Relaxed structures: Fm-3m Cu(111) on Fm-3m BaF2(111)

3 cells of Cu(111) on 1 of BaF2(111), with [11-2] along [10-1]; the film is strained by −0.4% and −0.4% in the plane and +0.3% along its normal. The learned potential PET-MAD placed the film on the substrate, for up to three pairs of terminations. DFT then relaxed up to 6 Å on each side of the interface, with the rest of the substrate held and the rest of the film rigid, and the same atoms of each slab alone.

The slab of Fm-3m BaF2(111) alone (6 Ba and 12 F atoms), relaxed in r2SCAN+rVV10:
18
Lattice="4.3524 0 0 -2.1762 3.7693 0 0 0 33.6" pbc="T T F"
F 2.177 3.768 7.081
Ba 2.173 1.251 7.906
F -0.001 2.509 8.814
F 2.177 1.258 10.55
Ba -0.005 2.512 11.46
F 0 0 12.361
F 0 2.513 14.138
Ba 0 0 15.026
F 2.176 1.256 15.915
F 0 0 17.692
Ba 2.176 1.256 18.58
F 0 2.513 19.468
F 2.176 1.256 21.245
Ba -0.001 2.513 22.147
F 2.176 3.766 23.055
F 0.002 2.513 24.791
Ba 2.179 3.763 25.701
F 2.179 1.252 26.519
